Relaxed structures: AuGa2 with Ni on 1 of 7 Au sites and Sn on 1 of 14 Ga sites

The cell and atoms relaxed within their starting symmetry. The learned potential PET-MAD chose the sites of any additives.

The crystal (Au6Ga13NiSn), relaxed in r2SCAN:
21
Lattice="7.4401 0.011 0.0216 -1.2292 7.3488 -0.0009 -1.2214 -1.4693 7.1809" pbc="T T T"
Ga 1.289 6.541 0.264
Sn 6.151 4.834 0.888
Au 1.333 3.99 1.077
Ga 3.784 3.194 1.448
Ga 1.257 1.468 1.801
Au 3.756 0.628 2.078
Ga 6.176 -0.323 2.428
Ga 2.663 5.419 2.853
Ni 4.968 4.618 3.14
Ga -0.121 3.805 3.388
Ga 4.968 2.268 3.816
Au -0.015 1.25 4.084
Ga 2.467 0.401 4.35
Ga -1.293 5.994 4.752
Au 1.254 5.246 5.109
Ga 3.792 4.451 5.253
Ga 1.244 2.73 5.888
Au 3.694 1.876 6.112
Ga -1.203 1.069 6.393
Ga 3.73 -0.622 6.92
Au -1.221 -1.402 7.154
